Relaxed point defects in CdCa3O4 (P4/mmm)

Each is one defect in a periodic cell, named by the atoms that it adds and removes. Nearby atoms may have rearranged, and its site needn't be the most stable one. Unless it was free, the lattice is the bulk crystal's, which may come from another functional.

One O vacancy (Ca24Cd8O31, charge +2), loosely relaxed in r2SCAN+rVV10:
63
Lattice="-6.7332 -6.7332 0 6.7332 -6.7332 0 0 -6.7332 9.4762" pbc="T T T"
O 0.02 -13.445 2.315
Ca -1.682 -11.78 2.327
O -3.366 -10.097 2.344
O 0.025 -10.121 2.313
O 3.34 -10.124 2.308
Ca -5.05 -8.413 2.327
Ca -1.686 -8.421 2.335
Ca 1.684 -8.414 2.328
Ca 5.049 -8.421 2.335
O -3.388 -6.71 2.31
O -0.007 -6.739 2.344
O 3.374 -6.737 2.343
Ca 1.683 -5.055 2.332
Ca -1.683 -5.047 2.328
O -0.001 -3.362 2.345
Ca 1.68 -11.787 2.434
O -1.683 -15.144 4.735
Ca 0.002 -13.467 4.749
Ca 3.364 -13.473 4.748
O -1.687 -11.789 4.734
O 1.686 -11.778 4.717
Ca -3.36 -10.096 4.722
Ca -0.01 -10.1 4.749
Ca 3.375 -10.093 4.747
Ca 6.721 -10.1 4.724
O -5.053 -8.422 4.734
O -1.683 -8.413 4.735
O 1.679 -8.422 4.735
Ca 0 -6.733 4.723
Ca 3.361 -6.738 4.721
O -1.688 -5.055 4.735
O -5.051 -11.778 4.752
Ca -5.052 -11.785 7.032
Ca -1.687 -15.153 7.135
Ca 1.682 -15.149 7.141
O -0.009 -13.474 7.127
O 3.369 -13.469 7.125
Ca -1.686 -11.783 7.141
Ca 1.677 -11.786 7.138
Ca 5.049 -11.783 7.142
O -0.007 -10.096 7.127
O 3.366 -10.098 7.126
Ca -1.688 -8.417 7.136
Ca 1.681 -8.416 7.141
O 0.022 -16.855 7.16
O -3.393 -13.444 7.16
O -3.393 -10.125 7.161
O 0.02 -6.713 7.159
O -1.605 -18.517 9.473
Cd -0.076 -16.755 9.474
Cd 3.44 -16.755 9.473
O -1.687 -15.152 9.473
O 1.681 -15.22 9.473
O -5.053 -15.077 9.472
Cd -3.293 -13.544 9.474
Cd 0.01 -13.453 9.473
Cd 3.354 -13.454 9.472
O -1.758 -11.784 9.473
O 1.683 -11.783 9.473
Cd 0.01 -10.113 9.474
Cd 3.353 -10.113 9.473
O -1.685 -8.417 9.474
Cd -0.077 -6.812 9.475

One O vacancy (Ca24Cd8O31), loosely relaxed in r2SCAN+rVV10:
63
Lattice="-6.7332 -6.7332 0 6.7332 -6.7332 0 0 -6.7332 9.4762" pbc="T T T"
Cd 0.064 -10.164 0
Cd -6.666 -6.667 0.001
O 5.02 -5.049 -0.001
Ca -1.685 -11.781 2.324
Ca -5.051 -8.414 2.325
Ca -1.686 -8.422 2.31
Ca 1.681 -8.412 2.326
Ca 5.05 -8.419 2.311
Ca 1.682 -5.056 2.324
Ca -1.684 -5.048 2.323
O 0.005 -13.459 2.374
Ca 1.681 -11.788 2.387
O -3.371 -10.101 2.378
O 0.011 -10.109 2.373
O 3.355 -10.106 2.367
O -3.372 -6.728 2.369
O -0.006 -6.736 2.377
O 3.37 -6.735 2.377
O 0 -3.366 2.377
O -1.683 -15.147 4.736
Ca -0.005 -13.471 4.745
O -5.051 -11.781 4.743
O -1.686 -11.785 4.735
O 1.685 -11.78 4.725
Ca -3.359 -10.092 4.727
Ca -0.011 -10.094 4.744
Ca 3.376 -10.093 4.74
Ca 6.722 -10.098 4.731
O -5.054 -8.42 4.735
O -1.684 -8.415 4.735
O 1.682 -8.42 4.735
Ca -3.366 -6.741 4.74
Ca -0.004 -6.737 4.731
Ca 3.369 -6.741 4.726
O -1.687 -5.054 4.736
O 0.005 -16.839 7.103
Ca 1.682 -15.148 7.144
O -3.379 -13.457 7.098
O -0.004 -13.469 7.094
O 3.366 -13.467 7.093
Ca -5.054 -11.784 7.077
Ca -1.682 -11.785 7.144
Ca 1.678 -11.784 7.146
Ca 5.048 -11.784 7.148
O -3.377 -10.111 7.1
O -0.004 -10.098 7.093
O 3.366 -10.1 7.091
Ca 1.682 -8.419 7.143
O 0.006 -6.728 7.103
Ca -1.687 -15.149 7.16
Ca -1.687 -8.415 7.159
Cd -3.362 -16.83 9.472
O -1.685 -15.149 9.473
O 1.682 -15.116 9.474
Cd -0.007 -13.47 9.473
Cd 3.371 -13.47 9.472
Cd -3.437 -13.401 9.472
O -1.656 -11.782 9.47
O 1.682 -11.784 9.473
Cd -3.436 -10.165 9.471
Cd -0.005 -10.096 9.473
O 1.682 -8.453 9.472
O -1.685 -8.417 9.473

One O vacancy (Ca24Cd8O31, charge +1, atomic moments summing to 0.5 μB), relaxed in r2SCAN+rVV10:
63
Lattice="-6.7332 -6.7332 0 6.7332 -6.7332 0 0 -6.7332 9.4762" pbc="T T T"
O 0.014 -13.451 2.339
Ca -1.686 -11.785 2.329
O 0.011 -10.114 2.34
O 3.355 -10.111 2.339
Ca -5.052 -8.42 2.329
Ca -1.684 -8.415 2.329
Ca 1.681 -8.417 2.329
Ca 5.051 -8.415 2.329
O -3.382 -6.722 2.338
Ca -1.684 -5.052 2.327
Ca 1.684 -5.049 2.331
Ca 1.683 -11.78 2.388
O -3.364 -10.098 2.362
O -0.002 -6.735 2.36
O 3.367 -6.736 2.362
O -0.004 -3.365 2.361
Ca -0.008 -13.472 4.741
O -1.683 -11.781 4.735
O 1.681 -11.786 4.712
Ca -3.369 -10.099 4.729
Ca -0.001 -10.095 4.742
Ca 3.365 -10.099 4.741
O -5.05 -8.414 4.735
O -1.687 -8.42 4.735
O 1.683 -8.414 4.735
O 5.047 -8.42 4.735
Ca -3.361 -6.734 4.741
Ca -0.009 -6.739 4.729
Ca 3.372 -6.736 4.729
O -1.683 -5.047 4.735
Ca -0.001 -3.363 4.73
O -5.054 -11.788 4.758
O 0.009 -16.847 7.133
Ca 1.68 -15.151 7.141
Ca -1.684 -15.149 7.141
O -3.384 -13.455 7.131
O -0.004 -13.468 7.108
O 3.365 -13.47 7.109
Ca -5.05 -11.783 7.082
Ca -1.686 -11.785 7.141
Ca 1.681 -11.782 7.138
Ca 5.046 -11.786 7.143
O -3.381 -10.113 7.132
O -0.007 -10.099 7.108
O 3.368 -10.097 7.109
Ca -1.685 -8.415 7.141
Ca 1.68 -8.42 7.141
O 0.012 -6.721 7.132
O -1.667 -18.517 9.475
Cd -0.025 -16.809 9.474
O 1.682 -15.166 9.473
O -5.052 -15.135 9.473
O -1.684 -15.15 9.473
Cd -3.345 -13.492 9.473
Cd 0.005 -13.46 9.472
Cd 3.358 -13.46 9.473
O -1.703 -11.783 9.472
O 1.682 -11.783 9.473
Cd -3.345 -10.075 9.473
Cd 0.005 -10.107 9.473
Cd 3.358 -10.107 9.473
O -1.685 -8.417 9.473
Cd -0.024 -6.758 9.473

One O vacancy (Ca24Cd8O31, charge +2), loosely relaxed in HSE06:
63
Lattice="-6.7332 -6.7332 0 6.7332 -6.7332 0 0 -6.7332 9.4762" pbc="T T T"
O 0.031 -13.439 2.307
Ca -1.681 -11.787 2.322
O -3.358 -10.094 2.335
O 0.025 -10.13 2.306
O 3.34 -10.127 2.304
Ca -5.052 -8.418 2.322
Ca -1.682 -8.414 2.335
Ca 1.681 -8.424 2.322
Ca 5.051 -8.413 2.335
O -3.398 -6.708 2.305
O -0.003 -6.738 2.334
O 3.369 -6.74 2.335
Ca -1.689 -5.054 2.321
Ca 1.684 -5.047 2.325
O -0.009 -3.363 2.334
Ca 1.684 -11.781 2.463
O 1.684 -15.144 4.736
O -1.683 -11.778 4.736
O 1.679 -11.789 4.728
O 5.051 -11.778 4.735
Ca -3.368 -10.096 4.715
O -1.688 -8.422 4.735
O 1.684 -8.412 4.735
O 5.045 -8.424 4.735
Ca -0.014 -6.742 4.715
Ca 3.378 -6.738 4.715
O 1.679 -5.056 4.742
Ca -0.001 -3.359 4.715
Ca -0.015 -13.477 4.754
Ca -0.002 -10.091 4.754
Ca 3.365 -10.098 4.754
Ca -3.356 -6.736 4.754
Ca -5.051 -11.78 7.007
Ca 1.679 -15.156 7.148
Ca -1.685 -15.147 7.135
O -0.006 -13.471 7.135
O 3.367 -13.473 7.135
Ca -1.691 -11.786 7.149
Ca 1.682 -11.781 7.145
Ca 5.05 -11.786 7.149
O -0.011 -10.096 7.135
O 3.372 -10.093 7.135
Ca -1.684 -8.414 7.135
Ca 1.679 -8.416 7.148
O 0.023 -16.861 7.164
O -3.401 -13.439 7.164
O -3.395 -10.127 7.164
O 0.028 -6.704 7.164
O -1.596 -18.517 9.474
Cd -0.091 -16.741 9.473
O -1.685 -15.15 9.473
O 1.681 -15.234 9.473
O -5.052 -15.065 9.473
Cd -3.279 -13.559 9.473
Cd 0.013 -13.451 9.472
Cd 3.35 -13.452 9.473
O -1.772 -11.784 9.473
O 1.683 -11.783 9.473
Cd 0.012 -10.116 9.473
Cd 3.351 -10.115 9.473
Cd -3.278 -10.008 9.473
O -1.685 -8.416 9.473
Cd -0.091 -6.826 9.473

One O vacancy (Ca24Cd8O31, charge +1, atomic moments summing to 0.5 μB), relaxed in HSE06:
63
Lattice="-6.7332 -6.7332 0 6.7332 -6.7332 0 0 -6.7332 9.4762" pbc="T T T"
O 0.019 -13.448 2.335
Ca -1.688 -11.785 2.323
O 0.016 -10.12 2.335
O 3.349 -10.117 2.334
Ca -5.052 -8.422 2.324
Ca -1.683 -8.416 2.326
Ca 1.682 -8.415 2.323
Ca 5.05 -8.416 2.326
O -3.386 -6.718 2.334
Ca -1.682 -5.052 2.322
Ca 1.683 -5.049 2.322
Ca 1.683 -11.782 2.419
O -3.363 -10.098 2.356
O -0.002 -6.736 2.355
O 3.368 -6.736 2.356
O -0.005 -3.365 2.355
Ca -0.01 -13.474 4.747
O -1.684 -11.781 4.735
O 1.681 -11.787 4.727
Ca -3.366 -10.096 4.724
Ca -0.004 -10.093 4.747
Ca 3.367 -10.097 4.746
O -5.05 -8.414 4.735
O -1.686 -8.42 4.735
O 1.683 -8.414 4.735
O 5.047 -8.42 4.735
Ca -3.359 -6.737 4.746
Ca -0.01 -6.74 4.724
Ca 3.373 -6.738 4.723
O 1.68 -5.053 4.743
O -1.684 -5.048 4.735
Ca -0.004 -3.361 4.724
O 0.014 -16.851 7.136
Ca -1.685 -15.149 7.144
Ca 1.68 -15.148 7.146
O -0.004 -13.468 7.114
O 3.366 -13.471 7.115
O -3.389 -13.449 7.135
Ca -5.051 -11.782 7.051
Ca -1.683 -11.785 7.146
Ca 1.681 -11.782 7.148
Ca 5.044 -11.785 7.148
O -3.386 -10.118 7.135
O -0.007 -10.099 7.114
O 3.368 -10.097 7.116
Ca -1.685 -8.415 7.144
Ca 1.68 -8.422 7.146
O 0.017 -6.716 7.136
O -1.661 -18.517 9.475
Cd -0.038 -16.796 9.473
O 1.682 -15.173 9.473
O -5.051 -15.128 9.473
O -1.685 -15.15 9.473
Cd -3.332 -13.504 9.473
Cd 0.006 -13.46 9.473
Cd 3.358 -13.46 9.473
O -1.709 -11.783 9.472
O 1.682 -11.783 9.473
Cd -3.332 -10.063 9.473
Cd 0.006 -10.107 9.473
Cd 3.358 -10.107 9.474
O -1.685 -8.417 9.473
Cd -0.037 -6.77 9.473

One O vacancy (Ca24Cd8O31), relaxed in HSE06:
63
Lattice="-6.7332 -6.7332 0 6.7332 -6.7332 0 0 -6.7332 9.4762" pbc="T T T"
O 5.022 -5.05 0
Ca -1.689 -11.783 2.323
Ca -5.05 -8.421 2.323
Ca -1.685 -8.418 2.307
Ca 1.683 -8.411 2.322
Ca 5.048 -8.418 2.307
Ca 1.682 -5.051 2.314
Ca -1.68 -5.049 2.32
O 0.01 -13.454 2.368
Ca 1.682 -11.785 2.424
O -3.366 -10.1 2.372
O 0.012 -10.113 2.368
O 3.353 -10.111 2.367
O -3.378 -6.723 2.367
O -0.005 -6.736 2.37
O 3.369 -6.734 2.372
O -0.003 -3.364 2.37
Ca -0.007 -13.474 4.748
O -1.686 -11.785 4.735
O 1.683 -11.782 4.742
Ca -3.359 -10.092 4.722
Ca -0.011 -10.094 4.748
Ca 3.374 -10.093 4.748
Ca 6.722 -10.095 4.723
O -5.053 -8.419 4.735
O -1.684 -8.416 4.735
O 1.681 -8.419 4.734
O 5.049 -8.414 4.735
Ca -3.363 -6.741 4.748
Ca -0.007 -6.739 4.723
Ca 3.37 -6.742 4.722
O -1.686 -5.052 4.734
O 1.682 -5.049 4.727
Ca -5.053 -11.784 7.046
O 0.009 -16.843 7.103
Ca 1.682 -15.145 7.147
O -3.38 -13.454 7.102
O -0.005 -13.468 7.099
O 3.368 -13.469 7.1
Ca -1.681 -11.783 7.148
Ca 5.045 -11.783 7.149
O -3.381 -10.114 7.103
O -0.004 -10.099 7.098
O 3.367 -10.098 7.1
Ca 1.682 -8.421 7.147
O 0.008 -6.724 7.102
Ca -1.686 -15.151 7.162
Ca 1.681 -11.784 7.156
Ca -1.686 -8.418 7.163
Cd 0.06 -16.892 9.473
Cd 3.304 -16.891 9.473
Cd -3.364 -16.829 9.473
O -1.685 -15.15 9.473
O 1.682 -15.121 9.473
Cd -0.006 -13.472 9.473
Cd 3.369 -13.472 9.474
Cd -6.671 -13.406 9.473
Cd -3.431 -13.407 9.473
O -1.658 -11.783 9.47
O 1.682 -11.784 9.473
Cd -0.006 -10.095 9.473
O -1.684 -8.416 9.473
O 1.682 -8.449 9.474
